Relaxed surfaces of LaPd3S4 (Pm-3n)

Miller indices refer to the conventional cell with roughly a = 6.8 Å. A slab's termination, or an adsorbate's site, needn't be the most stable one. Unless it was free, the lattice is the bulk crystal's, which may come from another functional.

A (100) slab (4 La, 12 Pd and 16 S atoms), relaxed in RPBE with the first 16 atoms held:
32
Lattice="6.8545 0 0 0 6.8545 0 0 0 27.6353" pbc="T T F"
Pd 1.714 0 11.247
Pd 5.141 0 11.247
La 3.427 3.427 11.247
S 1.714 1.714 12.961
S 5.141 1.714 12.961
Pd 0 3.427 12.961
S 1.714 5.141 12.961
S 5.141 5.141 12.961
La 0 0 14.674
Pd 3.427 1.714 14.674
Pd 3.427 5.141 14.674
S 1.714 1.714 16.388
S 5.141 1.714 16.388
Pd 0 3.427 16.388
S 1.714 5.141 16.388
S 5.141 5.141 16.388
Pd 3.427 1.4 8.031
Pd 3.427 5.454 8.031
La 0 0 8.183
S 1.671 1.723 9.539
S 5.183 1.723 9.539
S 1.671 5.132 9.539
S 5.183 5.132 9.539
Pd 0 3.427 9.668
Pd 1.577 0 18.089
Pd 5.278 0 18.089
La 3.427 3.427 18.342
Pd 0 3.427 19.396
S 1.567 1.661 19.757
S 5.288 1.661 19.757
S 1.567 5.194 19.757
S 5.288 5.194 19.757

A (100) slab with CO added as an adsorbate (1 C, 4 La, 1 O, 12 Pd and 16 S atoms), relaxed in RPBE with the first 24 atoms held:
34
Lattice="6.8545 0 0 0 6.8545 0 0 0 27.6353" pbc="T T F"
S 1.567 1.661 6.628
S 5.288 1.661 6.628
S 1.567 5.194 6.628
S 5.288 5.194 6.628
Pd 0 3.427 6.989
La 3.427 3.427 8.043
Pd 1.577 0 8.297
Pd 5.278 0 8.297
S 1.714 1.714 9.997
S 5.141 1.714 9.997
Pd 0 3.427 9.997
S 1.714 5.141 9.997
S 5.141 5.141 9.997
La 0 0 11.711
Pd 3.427 1.714 11.711
Pd 3.427 5.141 11.711
S 1.714 1.714 13.424
S 5.141 1.714 13.424
Pd 0 3.427 13.424
S 1.714 5.141 13.424
S 5.141 5.141 13.424
Pd 1.714 0 15.138
Pd 5.141 0 15.138
La 3.427 3.427 15.138
Pd 6.85 3.427 16.695
S 1.677 1.752 16.847
S 1.676 5.103 16.847
S 5.172 1.745 16.85
S 5.171 5.109 16.851
La 0.02 0 18.252
Pd 3.445 1.317 18.571
Pd 3.443 5.538 18.57
C 2.595 0.001 19.8
O 1.66 0.001 20.574

A (100) slab with CO added as an adsorbate (1 C, 4 La, 1 O, 12 Pd and 16 S atoms), relaxed in RPBE with the first 24 atoms held:
34
Lattice="6.8545 0 0 0 6.8545 0 0 0 27.6353" pbc="T T F"
S 1.567 1.661 6.628
S 5.288 1.661 6.628
S 1.567 5.194 6.628
S 5.288 5.194 6.628
Pd 0 3.427 6.989
La 3.427 3.427 8.043
Pd 1.577 0 8.297
Pd 5.278 0 8.297
S 1.714 1.714 9.997
S 5.141 1.714 9.997
Pd 0 3.427 9.997
S 1.714 5.141 9.997
S 5.141 5.141 9.997
La 0 0 11.711
Pd 3.427 1.714 11.711
Pd 3.427 5.141 11.711
S 1.714 1.714 13.424
S 5.141 1.714 13.424
Pd 0 3.427 13.424
S 1.714 5.141 13.424
S 5.141 5.141 13.424
Pd 1.714 0 15.138
Pd 5.141 0 15.138
La 3.427 3.427 15.138
Pd 0 3.427 16.703
S 1.681 1.745 16.856
S 5.174 1.745 16.856
S 1.678 5.109 16.856
S 5.176 5.109 16.856
La 0 0.002 18.235
Pd 3.427 1.32 18.584
Pd 3.427 5.531 18.578
C 3.427 6.849 20.085
O 3.427 6.843 21.272

A (100) slab with CO added as an adsorbate (1 C, 4 La, 1 O, 12 Pd and 16 S atoms), relaxed in RPBE with the first 24 atoms held:
34
Lattice="6.8545 0 0 0 6.8545 0 0 0 27.6353" pbc="T T F"
S 1.567 1.661 6.628
S 5.288 1.661 6.628
S 1.567 5.194 6.628
S 5.288 5.194 6.628
Pd 0 3.427 6.989
La 3.427 3.427 8.043
Pd 1.577 0 8.297
Pd 5.278 0 8.297
S 1.714 1.714 9.997
S 5.141 1.714 9.997
Pd 0 3.427 9.997
S 1.714 5.141 9.997
S 5.141 5.141 9.997
La 0 0 11.711
Pd 3.427 1.714 11.711
Pd 3.427 5.141 11.711
S 1.714 1.714 13.424
S 5.141 1.714 13.424
Pd 0 3.427 13.424
S 1.714 5.141 13.424
S 5.141 5.141 13.424
Pd 1.714 0 15.138
Pd 5.141 0 15.138
La 3.427 3.427 15.138
S 1.755 1.698 16.91
S 5.153 1.786 16.937
S 1.814 5.161 16.921
S 5.126 5.173 16.938
Pd 0.049 3.479 16.978
Pd 3.454 0.033 17.553
La 0.043 6.835 18.236
Pd 4.84 1.987 19.3
C 4.892 1.955 21.175
O 4.933 1.904 22.333
